Relaxed structures: amorphous SiO2/HfO2 with an oxide layer of 75% Ca and 25% Ge

Each slab has the added oxide between SiO2 below and HfO2 above. Learned potentials melted, quenched and relaxed it. DFT then relaxed only its middle, for up to 12 steps.

A slab (Ca6Ge2Hf24O106Si24), relaxed in r2SCAN:
162
Lattice="10.5 0 0 0 10.5 0 0 0 29" pbc="T T F"
O 4.816 9.271 5.318
O 5.303 1.534 5.444
O 2.946 6.941 5.541
O 7.318 10.379 5.529
O 1.127 8.597 5.632
O 5.71 4.229 5.745
Si 5.718 0.02 5.891
O 1.994 0.681 5.961
O 5.503 6.865 6.026
Si 4.252 7.87 6.033
O 0.053 6.23 6.108
O 7.854 5.862 6.244
Si 1.434 7.113 6.227
O 9.991 10.393 6.235
Si 5.011 2.874 6.326
O 3.381 3.003 6.292
O 0.699 2.908 6.401
Si 8.499 0.38 6.541
O 8.59 2.023 6.519
Si 6.28 5.552 6.532
Si 1.025 9.971 6.46
Si 2.096 2.129 6.717
Si 9.253 5.872 7.076
Si 9.8 2.844 7.248
O 5.594 0.103 7.515
O 3.852 8.416 7.5
O 9.397 4.352 7.614
O 1.685 7.072 7.846
O 5.571 2.79 7.87
O 1.512 9.627 7.99
O 8.112 10.235 7.984
O 6.005 5.307 8.133
O 2.183 1.842 8.322
O 9.069 6.907 8.339
Si 2.499 8.381 8.382
O 10.091 1.973 8.585
Si 6.66 10.375 8.696
Si 5.738 3.947 9.009
O 6.231 8.859 9.225
Si 0.995 1.787 9.428
O 4.294 4.31 9.744
O 3.153 8.392 9.787
O 7.072 3.694 9.882
O 6.541 0.817 10.002
Si 9.167 6.803 10.037
O 5.339 6.455 10.379
O 1.087 0.498 10.479
Si 6.215 7.832 10.462
O 0.156 7.374 10.569
O 1.248 2.828 10.694
O 8.989 5.286 10.657
O 7.821 7.534 10.686
O 4.124 0.199 10.824
Si 4.049 5.535 10.809
O 2.573 6.238 11.013
Si 3.767 9.151 11.047
Si 7.949 4.141 11.175
Si 5.554 0.952 11.324
O 5.289 2.56 11.478
Si 1.503 7.388 11.578
O 5.182 8.514 11.588
Si 1.421 1.529 11.746
O 8.7 2.891 11.893
O 2.469 8.751 11.984
O 6.845 4.575 12.327
O 4.267 4.874 12.296
Si 5.434 3.754 12.541
O 5.932 0.398 12.742
O 2.729 1.506 12.656
O 0.317 1.536 12.957
O 0.886 7.181 13.055
Ge 9.428 2.499 13.451
Ca 4.037 10.465 13.794
O 5.215 3.312 14.059
O 10.271 3.909 14.1
Ca 2.002 2.933 14.287
Ge 1.424 7.83 14.629
O 8.779 1.523 14.71
O 2.871 8.784 14.873
O 3.596 1.658 15.359
O 1.526 6.237 15.399
Si 4.996 2.491 15.478
O 0.329 8.864 15.501
O 6.191 1.482 15.778
Hf 10.314 4.997 15.854
O 9.254 6.699 15.903
Ca 3.638 5.883 15.984
Ca 7.131 6.078 15.954
O 7.903 9.18 16.167
Hf 7.95 0.652 16.332
O 5.26 7.426 16.332
O 1.403 3.73 16.386
O 8.502 4.114 16.368
O 4.907 3.794 16.465
Ca 1.746 10.388 16.508
Hf 9.539 8.376 17.047
Hf 5.232 8.983 17.547
O 9.99 10.376 17.473
O 3.486 9.891 17.911
O 6.517 10.459 17.858
O 8.375 1.76 18.03
O 10.286 5.072 17.955
O 3.207 5.198 18.024
O 6.716 5.295 18.026
O 1.595 1.573 18.16
Hf 8.431 3.8 18.318
Hf 1.589 3.712 18.375
O 0.612 7.758 18.438
Hf 4.924 4.105 18.527
O 8.46 7.487 18.723
O 3.511 2.799 19.119
O 6.522 2.956 19.144
O 5.371 7.904 19.144
Hf 10.264 0.951 19.21
O 10.236 2.955 19.197
Hf 3.133 0.818 19.439
Hf 6.836 1.021 19.526
Hf 10.241 6.389 19.508
Ca 3.141 6.884 19.524
Hf 6.828 6.568 19.58
O 5.013 0.226 20.039
O 8.476 5.194 20.022
O 1.407 5.257 20.005
O 8.544 0.105 20.064
O 5.082 5.381 20.066
O 1.426 10.466 20.073
O 6.745 1.246 21.684
O 10.25 1.246 21.689
O 3.249 1.25 21.683
O 3.251 6.5 21.691
O 6.747 6.496 21.694
O 10.246 6.496 21.693
O 3.244 3.973 21.886
O 6.745 3.972 21.885
O 10.25 3.969 21.884
O 3.245 9.224 21.888
O 6.748 9.219 21.884
O 10.246 9.22 21.88
Hf 1.497 5.085 22.178
Hf 4.996 5.086 22.178
Hf 8.499 5.086 22.176
Hf 1.496 10.336 22.17
Hf 4.998 10.334 22.171
Hf 8.496 10.335 22.17
Hf 3.246 2.497 23.27
Hf 6.745 2.499 23.268
Hf 10.247 2.499 23.271
Hf 3.246 7.75 23.275
Hf 6.748 7.748 23.275
Hf 10.247 7.752 23.273
O 1.504 1.204 23.643
O 4.998 1.204 23.643
O 8.49 1.207 23.64
O 1.503 6.456 23.647
O 8.499 6.456 23.649
O 1.495 3.644 23.703
O 4.992 3.644 23.699
O 8.498 3.646 23.696
O 4.997 6.453 23.653
O 1.492 8.897 23.697
O 4.998 8.894 23.697
O 8.498 8.897 23.697

A slab (Ca6Ge2Hf24O106Si24), relaxed in r2SCAN:
162
Lattice="10.5 0 0 0 10.5 0 0 0 29" pbc="T T F"
O 3.835 1.949 5.478
O 5.42 7.312 5.476
O 7.179 9.641 5.638
O 4.566 9.791 5.56
O 4.214 4.76 5.725
O 2.009 0.063 5.911
O 2.869 7.014 6.015
O 0.617 8.298 5.968
Si 5.799 8.831 6.043
O 9.753 10.49 5.97
Si 3.579 0.453 6.121
O 0.619 5.64 6.104
Si 4.319 6.324 6.22
O 7.817 1.751 6.327
Si 3.627 3.347 6.324
Si 8.202 0.136 6.45
O 2.006 3.444 6.501
Si 0.658 9.84 6.466
O 9.778 3.491 6.612
Si 1.352 7.005 6.564
Si 0.667 4.243 6.934
Si 8.435 2.931 7.312
O 5.976 8.555 7.636
O 3.978 0.544 7.699
O 4.425 3.103 7.719
O 7.401 4.099 7.835
O 4.625 6.351 7.823
O 8.092 10.269 8.044
O 0.725 9.852 8.075
O 1.272 7.04 8.197
O 0.771 4.534 8.532
Si 4.677 1.736 8.558
Si 5.634 7.336 8.649
O 8.822 2.155 8.679
O 6.238 1.427 8.882
Si 7.788 0.97 9.093
O 6.863 6.361 9.098
Si 6.947 4.755 9.322
Si 0.929 5.951 9.351
Si 1.146 9.704 9.598
O 3.866 2.078 9.928
O 4.928 7.907 9.94
O 1.73 0.664 9.956
O 5.59 4.169 10.045
O 2.272 8.623 10.07
O 10.171 6.333 10.194
O 2.265 5.787 10.266
O 8.056 4.556 10.538
O 10.297 9.399 10.455
O 8.321 0.691 10.62
Si 3.771 8.667 10.727
Si 3.105 0.964 10.79
O 4.155 10.23 10.755
Ca 9.867 2.929 11.277
Si 9.352 10.246 11.512
Si 5.093 4.08 11.652
Si 2.139 5.14 11.754
O 1.036 4.028 11.895
Ca 10.172 7.45 11.99
O 3.662 4.697 12.06
Si 7.715 4.998 12.126
O 3.865 8.033 12.204
O 10.443 0.734 12.284
O 2.558 1.182 12.271
O 5.264 2.61 12.283
O 6.12 5.197 12.327
O 8.644 9.181 12.414
O 8.134 3.601 12.822
O 8.489 6.21 12.787
O 1.662 6.424 12.77
Si 1.398 0.406 13.119
O 1.482 9.23 13.05
Ge 2.582 7.83 13.365
Ca 7.625 7.943 13.962
Ge 5.158 2.054 14.056
O 4.607 0.456 14.314
O 6.931 1.77 14.347
O 9.537 2.452 14.407
Si 8.021 2.933 14.355
O 1.565 1.01 14.564
O 4.65 3.455 14.91
O 3.241 7.497 14.885
O 9.601 7.678 15.117
Ca 4.742 5.567 15.431
O 7.782 4.043 15.516
Ca 9.86 5.355 15.517
O 9.939 10.363 15.538
Ca 4.604 9.231 15.64
O 6.324 7.432 15.677
Hf 0.218 1.76 15.799
O 0.97 3.742 15.84
Si 9.817 8.908 16.136
O 8.483 9.046 17.158
O 8.829 1.932 17.273
O 3.204 5.66 17.335
O 0.47 8.613 17.276
O 5.933 5.401 17.433
O 8.456 5.702 17.389
O 3.327 8.796 17.405
O 6.173 2.053 17.536
O 0.625 5.732 17.531
O 5.995 9.312 17.549
Hf 7.37 3.814 17.627
Hf 1.803 3.999 17.643
Hf 7.106 7.295 17.582
O 1.044 2.023 17.671
Hf 7.34 0.375 17.852
Hf 2.116 7.322 17.901
O 3.56 3.602 18.719
O 3.662 0.435 18.995
Hf 10.074 1.963 19.04
Hf 4.631 5.491 18.995
Hf 4.529 9.142 19.01
Hf 4.772 2.018 19.08
O 8.789 3.805 19.058
Hf 9.763 5.674 19.057
Hf 9.961 9.085 19.106
O 8.743 0.262 19.223
O 8.699 7.438 19.182
O 5.976 7.252 19.297
O 0.782 3.899 19.445
O 3.462 7.235 19.393
O 6.161 0.371 19.534
O 6.055 3.868 19.482
O 0.781 7.381 19.524
O 0.685 0.23 19.558
O 4.884 9.066 21.146
O 10.134 9.071 21.149
O 4.883 2.078 21.153
O 10.137 2.062 21.154
O 4.886 5.568 21.153
O 10.141 5.565 21.155
O 7.411 2.072 21.348
O 2.164 5.569 21.349
O 7.416 5.566 21.342
O 2.161 9.071 21.341
O 2.161 2.072 21.352
O 7.408 9.067 21.352
Hf 1.046 0.32 21.635
Hf 6.298 0.32 21.634
Hf 1.048 3.82 21.64
Hf 6.295 3.82 21.638
Hf 1.048 7.32 21.632
Hf 6.297 7.315 21.634
Hf 3.632 2.071 22.739
Hf 8.882 2.067 22.736
Hf 3.633 5.57 22.738
Hf 8.881 5.566 22.736
Hf 3.632 9.069 22.729
Hf 8.884 9.067 22.734
O 4.924 0.321 23.101
O 10.175 0.315 23.108
O 4.926 3.823 23.113
O 10.175 3.815 23.11
O 4.926 7.32 23.105
O 10.175 7.322 23.102
O 2.485 0.318 23.16
O 7.735 0.321 23.162
O 2.484 3.823 23.169
O 7.734 3.82 23.164
O 2.485 7.324 23.159
O 7.735 7.313 23.162

A slab (Ca6Ge2Hf24O106Si24), relaxed in r2SCAN:
162
Lattice="10.5 0 0 0 10.5 0 0 0 29" pbc="T T F"
O 3.696 0.195 5.403
O 1.957 2.213 5.441
O 0.95 10.071 5.49
O 6.264 9.827 5.604
O 7.103 7.134 5.777
O 8.821 9.131 5.787
Si 2.177 0.62 5.864
O 6.562 4.452 5.871
O 9.173 5.46 5.867
O 1.336 4.87 5.957
O 0.394 7.495 6.118
O 3.919 3.954 6.216
Si 7.304 8.705 6.232
Si 5.102 0.3 6.26
Si 2.313 3.588 6.307
Si 7.601 5.665 6.314
Si 10.387 9.056 6.274
O 5.554 1.892 6.38
Si 0.138 5.901 6.468
Si 5.445 3.518 6.674
O 2.238 0.575 7.472
O 4.855 10.169 7.744
O 6.982 8.707 7.845
O 10.259 9.547 7.817
O 2.057 3.175 7.855
O 7.612 5.646 7.936
O 0.058 5.784 8.083
O 5.776 3.847 8.264
Si 1.889 1.726 8.54
O 4.657 7.613 8.649
Si 5.565 8.991 8.61
O 0.335 1.472 8.936
Si 6.919 4.729 9.068
Si 10.296 10.442 9.146
O 2.17 6.922 9.169
Si 0.88 5.955 9.463
O 2.912 1.404 9.725
O 8.082 3.883 9.813
Si 3.674 6.881 9.777
O 8.826 0.113 9.868
O 1.44 4.556 10.094
O 5.792 9.49 10.125
O 3.885 5.309 10.25
O 6.473 5.85 10.17
O 0.846 9.775 10.156
O 10.419 6.635 10.556
Si 2.705 4.513 11.121
O 3.717 7.715 11.197
Si 3.205 1.4 11.296
Si 8.543 0.655 11.387
Si 8.497 3.634 11.393
O 4.747 0.942 11.583
O 7.925 2.114 11.583
O 3.152 2.991 11.648
Si 5.729 10.148 11.589
Si 7.061 6.13 11.661
O 8.248 7.243 11.741
Si 0.743 10.059 11.751
O 9.941 3.782 11.961
Si 9.905 7.218 11.966
O 2.134 0.406 12.087
O 9.978 0.529 12.135
O 7.302 10.281 12.068
O 7.469 4.659 12.245
O 0.264 8.6 12.262
O 2.47 5.213 12.524
O 5.761 6.638 12.501
Si 4.534 7.711 12.597
O 5.117 9.201 12.747
O 10.132 6.443 13.339
Ca 0.636 4.465 13.719
Ca 4.383 4.867 13.773
O 3.842 7.228 13.98
O 9.182 9.265 14.381
Ge 7.65 9.943 14.556
O 7.141 1.044 14.717
O 1.613 8.816 14.763
O 6.118 5.278 15.083
Hf 10.243 7.647 15.133
Ca 7.525 3.365 15.251
Ge 2.653 7.524 15.297
O 6.495 8.876 15.297
O 1.412 6.273 15.392
O 10.422 3.284 15.599
O 3.467 4.295 15.62
O 8.651 6.583 15.69
Hf 6.835 6.924 16.081
Ca 5.506 0.472 16.43
Ca 1.524 10.156 16.597
O 3.463 7.919 16.797
O 5.931 2.683 16.903
O 10.449 8.396 16.942
Si 9.951 2.567 16.973
O 8.359 2.695 17.139
Hf 4.78 4.263 17.08
Ca 1.67 4.603 17.057
O 3.469 0.488 17.244
O 10.369 1.008 17.245
O 6.327 5.603 17.476
O 7.047 7.921 18.059
O 6.919 0.451 18.17
O 3.457 3.048 18.207
O 0.162 3.277 18.242
O 0.223 6.044 18.186
O 3.58 5.642 18.302
Hf 7.059 2.547 18.822
O 1.26 9.675 18.833
Hf 3.638 7.656 18.882
Hf 0.018 7.987 18.882
Hf 3.571 0.784 19.158
O 4.663 9.433 19.202
Hf 10.458 0.683 19.323
O 5.693 4.159 19.345
O 8.243 4.256 19.289
Hf 6.996 5.889 19.331
Hf 7.024 9.456 19.319
O 9.11 9.489 19.404
Hf 10.219 4.79 19.557
Hf 3.523 4.214 19.802
O 1.883 7.379 19.816
O 1.779 1.518 19.895
O 5.236 1.698 19.857
O 8.732 1.713 19.862
O 8.875 6.785 19.872
O 5.276 6.938 19.907
O 1.642 4.343 20.009
O 0.015 0.38 21.497
O 3.512 0.381 21.496
O 7.017 0.381 21.496
O 0.017 5.63 21.495
O 3.52 5.631 21.496
O 7.021 5.631 21.493
O 0.02 2.909 21.694
O 3.521 2.908 21.696
O 7.022 2.909 21.693
O 0.02 8.158 21.69
O 3.52 8.16 21.69
O 7.018 8.159 21.688
Hf 1.769 1.797 21.982
Hf 5.272 1.798 21.98
Hf 8.77 1.796 21.982
Hf 1.77 7.047 21.977
Hf 5.269 7.047 21.976
Hf 8.769 7.047 21.975
Hf 0.02 4.382 23.082
Hf 3.521 4.382 23.082
Hf 7.022 4.386 23.08
Hf 0.018 9.633 23.081
Hf 3.518 9.634 23.081
Hf 7.018 9.631 23.079
O 5.272 5.679 23.45
O 1.767 0.428 23.454
O 5.266 0.429 23.452
O 8.768 0.429 23.457
O 1.769 3.236 23.51
O 5.273 3.239 23.507
O 8.771 3.24 23.507
O 1.77 5.678 23.451
O 8.769 5.682 23.453
O 1.768 8.487 23.503
O 5.269 8.487 23.503
O 8.767 8.488 23.5

A slab (Ca6Ge2Hf24O106Si24), relaxed in r2SCAN:
162
Lattice="10.5 0 0 0 10.5 0 0 0 29" pbc="T T F"
O 6.327 1.685 5.439
O 8.274 3.358 5.358
O 5.627 4.313 5.673
O 10.084 5.055 5.767
O 4.597 10.316 5.799
O 1.891 0.118 5.898
Si 6.782 3.162 5.93
O 0.167 2.249 6.072
Si 9.652 3.538 6.214
O 1.067 7.062 6.22
O 9.02 7.674 6.239
O 9.786 10.264 6.199
O 7.184 9.766 6.301
Si 5.993 0.391 6.367
O 3.271 8.268 6.439
O 3.303 5.57 6.514
Si 3.222 9.884 6.519
Si 0.534 0.724 6.601
Si 10.114 6.482 6.577
Si 8.67 9.215 6.73
Si 4.653 4.762 6.939
Si 2.508 6.942 6.931
O 6.888 3.154 7.558
O 4.352 3.371 7.775
O 9.363 3.619 7.797
O 5.704 0.952 7.891
O 5.41 5.811 7.905
O 3.261 10.345 8.071
O 0.81 0.624 8.231
O 9.987 6.098 8.169
Si 5.638 2.513 8.364
O 8.748 9.251 8.351
O 2.224 7.022 8.524
Si 9.175 4.836 8.836
O 6.569 7.898 8.849
Si 2.168 0.381 9.121
O 7.698 5.417 9.1
Si 6.348 6.304 9.105
O 1.468 4.417 9.233
Si 7.746 8.786 9.543
O 2.656 1.924 9.571
Si 1.808 5.994 9.73
O 5.878 2.744 9.898
Ge 9.268 2.276 10.203
Si 1.695 3.078 10.237
O 9.364 4.092 10.298
O 7.138 10.11 10.25
O 0.518 6.759 10.379
O 2.178 9.95 10.427
O 0.424 2.013 10.486
O 5.84 6.124 10.636
O 8.586 7.835 10.575
O 2.998 5.84 10.788
Si 10.057 7.74 11.249
O 8.357 1.591 11.51
Si 5.517 2.862 11.481
O 0.02 9.261 11.526
Si 7.141 0.455 11.637
O 4.062 3.414 11.748
O 1.788 3.791 11.665
Si 1.591 9.609 11.921
O 5.829 1.345 11.985
O 6.566 3.986 12.047
Si 3.111 4.83 12.121
Si 5.968 5.583 12.195
Ca 8.873 4.877 12.484
O 2.129 8.173 12.51
O 10.09 6.904 12.67
O 4.494 5.553 12.833
O 7.425 9.92 12.797
O 1.84 0.218 13.022
O 7.136 6.18 13.1
O 2.108 5.485 13.362
Ge 1.252 6.971 13.451
O 1.092 2.716 14.38
Si 7.032 9.684 14.369
O 9.476 4.513 14.514
O 5.487 9.24 14.615
Hf 1.935 0.993 14.889
O 8.184 8.685 14.898
O 3.822 1.763 14.959
O 7 0.642 15.126
O 0.835 7.494 15.054
Si 0.196 3.732 15.242
Ca 7.744 6.022 15.406
O 0.23 0.164 15.572
Hf 5.003 0.424 15.872
Hf 9.884 8.984 15.988
O 1.225 4.7 16.063
O 3.06 10.03 16.271
Ca 7.854 2.304 16.442
O 10.011 2.871 16.438
O 5.612 5.643 16.358
Ca 4.45 7.599 16.369
Ca 3.551 3.675 16.451
O 9.291 7.075 16.738
O 5.607 2.07 17.035
Hf 0.904 6.462 17.009
O 2.128 1.811 17.17
O 7.804 4.436 17.329
O 5.473 9.482 17.254
O 2.792 6.349 17.424
O 1.009 8.554 17.447
O 8.791 9.468 17.611
Hf 0.426 2.24 18.117
Hf 2.303 10.132 18.199
Hf 6.011 5.312 18.269
O 8.896 1.926 18.466
O 4.446 3.99 18.718
O 10.332 5.951 18.701
O 5.239 7.118 18.661
Hf 8.945 7.556 18.733
O 0.533 0.432 18.866
O 4.022 0.665 18.949
Hf 5.426 2.093 19.004
Hf 8.802 4.355 19.094
Hf 5.423 9.286 19.146
O 6.76 0.616 19.23
O 7.693 6.089 19.232
Hf 8.772 0.071 19.266
O 3.395 8.764 19.52
O 0.151 3.503 19.628
Ca 3.159 6.382 19.553
O 6.972 3.516 19.678
O 7.364 8.738 19.686
O 10.182 8.726 19.754
O 1.849 4.878 21.32
O 5.351 4.883 21.322
O 8.842 4.883 21.322
O 1.849 10.127 21.315
O 5.35 10.131 21.317
O 8.841 10.132 21.317
O 1.853 2.352 21.511
O 5.354 2.354 21.517
O 8.852 2.356 21.515
O 1.852 7.601 21.513
O 5.352 7.604 21.517
O 8.851 7.604 21.515
Hf 0.103 3.467 21.803
Hf 3.603 3.467 21.802
Hf 7.102 3.472 21.805
Hf 0.102 8.716 21.799
Hf 3.604 8.716 21.8
Hf 7.101 8.721 21.803
Hf 1.852 0.88 22.898
Hf 5.353 0.881 22.902
Hf 8.851 0.882 22.901
Hf 1.852 6.131 22.903
Hf 5.353 6.132 22.907
Hf 8.851 6.133 22.906
O 0.104 2.027 23.328
O 3.602 2.027 23.328
O 7.103 2.029 23.329
O 0.101 4.837 23.274
O 3.602 4.836 23.276
O 7.1 4.838 23.284
O 0.103 7.279 23.328
O 3.601 7.279 23.33
O 7.103 7.28 23.331
O 0.1 10.086 23.268
O 3.601 10.086 23.271
O 7.1 10.088 23.278

A slab (Ca6Ge2Hf24O106Si24), relaxed in r2SCAN:
162
Lattice="10.5 0 0 0 10.5 0 0 0 29" pbc="T T F"
O 10.432 10.447 5.211
O 2.629 0.649 5.312
O 0.204 5.222 5.309
O 7.85 9.579 5.334
O 2.8 4.302 5.428
O 0.784 2.546 5.489
O 5.471 4.987 5.54
O 8.093 5.905 5.5
O 6.049 7.687 5.693
O 9.876 7.841 5.662
O 5.212 10.276 5.708
Si 1.084 0.961 5.793
Si 1.238 4.073 5.89
Si 9.383 9.387 5.904
O 4.524 2.376 6.024
Si 6.55 6.152 6.007
Si 9.622 6.257 6.009
Si 4.257 4.004 6.124
Si 6.425 9.243 6.092
Si 4.026 0.804 6.18
O 1.032 0.646 7.38
O 1.184 4.244 7.502
O 9.28 9.691 7.509
O 6.723 6.075 7.601
O 9.85 6.064 7.628
O 3.598 0.367 7.714
O 4.113 4.438 7.681
O 6.734 9.429 7.694
Si 2.177 0.593 8.502
O 7.815 1.216 8.548
Si 0.467 5.274 8.522
Si 8.024 10.09 8.458
O 5.628 2.714 8.828
O 8.017 3.606 9.082
Si 4.716 4.004 9.103
O 1.652 6.165 9.209
Si 6.658 6.261 9.224
O 1.982 1.947 9.346
Si 7.054 2.337 9.346
O 1.974 9.783 9.427
O 6.099 7.675 9.747
O 10.282 4.613 9.841
O 5.639 5.138 9.761
O 8.307 9.723 10.016
O 8.067 5.97 10.102
Si 8.728 4.463 10.214
O 3.642 3.722 10.258
O 3.624 7.391 10.524
Si 2.161 6.737 10.649
Si 2.835 2.358 10.668
O 3.953 1.16 10.778
O 6.729 2.07 10.895
Si 1.425 9.491 10.916
O 1.033 7.902 11.024
Si 5.114 7.822 11.062
O 0.1 10.361 11.151
Si 9.012 10.16 11.441
O 5.071 9.377 11.519
O 8.588 3.723 11.66
O 2.142 5.721 11.888
Si 4.009 0.034 11.954
O 2.087 2.61 12.015
O 2.532 9.833 12.024
O 8.703 1.145 12.109
Si 7.644 2.41 12.179
O 5.693 6.846 12.187
Ca 9.376 6.929 12.316
O 8.716 9.068 12.55
Ca 0.167 2.654 13.095
Ca 4.479 3.431 13.194
O 4.378 0.813 13.297
O 0.062 4.982 13.322
Si 1.576 5.55 13.428
O 6.837 2.655 13.483
O 8.016 6.4 13.868
Ge 6.279 6.48 13.853
O 1.379 7.01 14.131
O 2.572 4.568 14.23
O 5.57 5.011 14.329
Ca 8.269 10.135 14.613
O 5.616 7.856 14.725
O 9.259 1.674 14.816
O 1.412 1.948 14.884
O 2.931 9.601 15.058
O 0.106 9.84 15.184
Hf 4.076 0.631 15.3
O 4.367 2.703 15.291
Ca 9.626 5.569 15.479
Hf 1.466 8.407 15.576
Ge 0.121 1.058 15.713
O 5.833 10.244 15.686
Ca 6.587 3.518 15.789
Hf 2.479 3.417 15.952
Si 6.114 8.665 16.039
O 7.724 8.466 16.194
O 0.618 4.182 16.492
O 10.437 7.417 16.72
O 2.846 1.458 16.841
O 7.854 5.278 16.893
O 10.45 0.91 17.446
O 7.401 1.702 17.374
O 2.378 8.247 17.394
O 5.497 8.166 17.427
O 2.872 4.376 17.658
Hf 8.273 7.272 17.857
O 5.947 3.815 18.125
Hf 0.678 4.484 18.505
O 4.435 0.028 18.583
O 9.5 3.245 18.597
Hf 0.656 7.997 18.619
Hf 2.66 1.093 18.742
Hf 8.805 1.289 18.653
O 9.585 5.836 18.65
O 9.287 8.698 18.713
Hf 4.073 8.386 18.786
Hf 5.878 1.577 18.945
Hf 7.869 4.401 18.85
Hf 4.334 4.56 19.047
O 4.197 6.493 19.088
O 1.528 6.293 19.204
O 7.266 0.003 19.345
O 1.53 2.728 19.257
O 1.792 9.77 19.268
O 4.066 2.508 19.383
O 7.232 6.368 19.404
O 7.462 2.531 19.86
O 5.31 8.48 20.563
O 5.511 4.768 20.828
O 0.268 0.97 20.9
O 0.394 4.589 20.868
O 0.35 8.055 20.892
O 5.625 1.169 21.009
O 2.891 4.673 21.011
O 2.813 8.135 20.952
O 2.83 1.017 21.097
Hf 1.99 2.881 21.239
Hf 6.817 9.83 21.245
O 8.085 4.373 21.301
Hf 1.784 6.335 21.257
Hf 1.702 9.831 21.321
Hf 7.027 6.2 21.428
O 8.061 8.225 21.472
O 8.136 0.741 21.897
Hf 6.938 2.679 22.387
Hf 4.301 8.108 22.366
Hf 9.664 4.559 22.485
Hf 4.42 4.809 22.52
Hf 9.723 7.901 22.523
Hf 4.352 0.922 22.619
Hf 9.897 1.222 22.618
O 3.577 2.886 22.689
O 0.661 2.885 22.764
O 0.47 6.311 22.827
O 5.649 6.638 22.802
O 5.596 9.645 22.814
O 8.53 6.251 22.945
O 3.157 6.426 22.855
O 3.046 9.768 22.928
O 0.069 9.796 22.971
O 8.748 2.831 23.327
O 6.109 4.164 23.306
O 5.878 1.612 23.626

A slab (Ca6Ge2Hf24O106Si24), relaxed in r2SCAN:
162
Lattice="10.5 0 0 0 10.5 0 0 0 29" pbc="T T F"
O 8.019 7.15 5.409
O 6.321 9.27 5.515
O 5.318 6.712 5.661
O 4.869 4.063 5.802
O 8.17 0.663 5.865
O 5.598 1.404 6.037
Si 6.573 7.713 5.987
O 0.346 6.641 6.057
O 3.066 2.214 6.215
Si 6.651 0.181 6.301
O 2.818 5.676 6.308
Si 4.449 5.534 6.402
Si 9.285 6.987 6.448
O 0.367 1.914 6.453
Si 4.62 2.615 6.534
O 8.524 3.012 6.634
Si 9.27 1.555 6.73
O 1.88 10.378 6.78
Si 1.857 1.486 7.012
Si 1.638 6.504 7.058
O 9.398 8.479 7.1
O 8.886 5.684 7.33
O 2.342 7.92 7.378
O 6.735 7.722 7.607
Si 8.494 4.187 7.747
O 6.513 10.289 7.9
O 4.791 5.529 7.997
Si 1.972 9.331 8.013
O 9.37 0.597 8.053
O 4.869 2.918 8.136
O 7.057 4.287 8.447
Si 9.541 9.507 8.356
O 1.124 5.967 8.525
O 2.27 1.735 8.6
Si 6.81 8.898 8.717
O 9.59 3.572 8.774
Si 5.484 4.293 8.791
O 0.569 9.319 8.85
O 3.149 9.835 9.005
O 8.322 9.063 9.339
Si 3.004 0.789 9.706
O 5.814 8.627 9.928
Si 0.681 6.051 10.114
O 4.491 1.229 10.215
Si 9.999 3.545 10.322
O 5.25 4.264 10.371
O 9.659 6.402 10.407
O 0.789 4.442 10.617
O 9.942 1.949 10.761
O 1.976 0.623 10.931
O 7.23 1.437 10.919
O 1.781 7.005 10.876
Si 5.654 1.167 11.336
O 8.6 3.8 11.297
Ca 7.788 6.014 11.525
Si 5.597 8.6 11.549
Si 8.531 2.146 11.576
O 4.165 7.872 11.746
Si 4.854 3.924 11.933
O 3.229 3.703 12.043
O 5.636 10.203 12.026
Si 2.607 7.583 12.157
O 6.731 7.789 12.303
O 5.399 2.394 12.382
Si 1.857 0.18 12.472
O 2.117 9.104 12.664
O 5.642 4.987 12.785
O 8.772 1.772 13.143
O 0.402 0.355 13.162
O 2.831 1.291 13.202
Si 2.445 2.923 13.251
O 0.772 2.955 13.257
O 2.493 6.703 13.462
Si 10.3 1.705 13.838
Ca 5.111 6.669 14.156
Ca 7.388 9.943 14.188
O 5.438 8.909 14.449
O 9.141 8.522 14.498
O 2.938 3.462 14.655
Ca 4.726 1.94 15.042
Ca 1.303 7.954 15.005
O 10.309 1.794 15.41
Ge 8.705 7.228 15.528
O 6.645 1.008 15.618
O 7.115 6.497 15.557
Ca 0.956 3.948 15.666
O 10.2 6.254 15.693
O 3.603 0.049 15.926
O 3.486 7.559 15.867
Ge 4.513 9.053 15.889
O 4.582 2.758 17.159
O 5.544 8.4 17.21
O 8.648 7.773 17.293
O 1.532 2.549 17.394
O 8.607 2.534 17.427
O 1.382 7.746 17.43
O 1.453 0.013 17.549
O 1.538 5.216 17.474
O 4.991 5.568 17.485
O 8.638 10.468 17.463
Hf 6.986 1.214 17.551
Hf 10.287 1.314 17.725
O 8.524 5.301 17.696
Hf 3.164 6.547 17.721
Hf 3.228 1.233 17.834
Hf 6.805 6.513 17.778
Hf 10.299 6.466 17.925
O 5.107 0.38 17.954
Hf 4.946 3.88 18.873
O 6.651 2.738 18.976
Hf 8.455 3.801 19.03
O 3.413 8.029 18.985
Hf 1.502 9.143 19.009
Hf 8.574 9.147 19.032
Hf 1.557 3.81 19.076
Hf 5.173 9.258 19.081
O 10.296 2.692 19.249
O 6.863 7.918 19.233
O 3.275 2.678 19.337
O 10.248 7.942 19.323
O 3.241 5.25 19.422
O 6.706 5.206 19.441
O 10.374 5.2 19.504
O 3.196 10.453 19.492
O 6.961 10.465 19.479
O 10.276 10.494 19.459
O 1.539 9.319 21.149
O 5.049 9.32 21.15
O 8.544 9.321 21.149
O 1.544 4.068 21.154
O 5.04 4.069 21.156
O 8.549 4.072 21.156
O 1.548 1.347 21.337
O 5.043 1.348 21.342
O 8.545 1.347 21.342
O 1.545 6.593 21.347
O 5.044 6.595 21.344
O 8.543 6.596 21.345
Hf 3.294 0.23 21.628
Hf 6.794 0.23 21.63
Hf 10.296 0.228 21.629
Hf 3.294 5.476 21.639
Hf 6.793 5.48 21.636
Hf 10.294 5.477 21.639
Hf 1.547 2.812 22.735
Hf 5.043 2.812 22.737
Hf 8.547 2.812 22.735
Hf 1.544 8.063 22.733
Hf 5.045 8.064 22.733
Hf 8.544 8.067 22.734
O 3.29 4.103 23.113
O 6.794 4.106 23.107
O 10.299 4.105 23.113
O 3.292 9.354 23.096
O 6.796 9.359 23.105
O 10.293 9.357 23.104
O 3.294 1.66 23.162
O 6.794 1.666 23.158
O 10.298 1.663 23.155
O 3.296 6.913 23.165
O 6.793 6.916 23.162
O 10.292 6.915 23.162
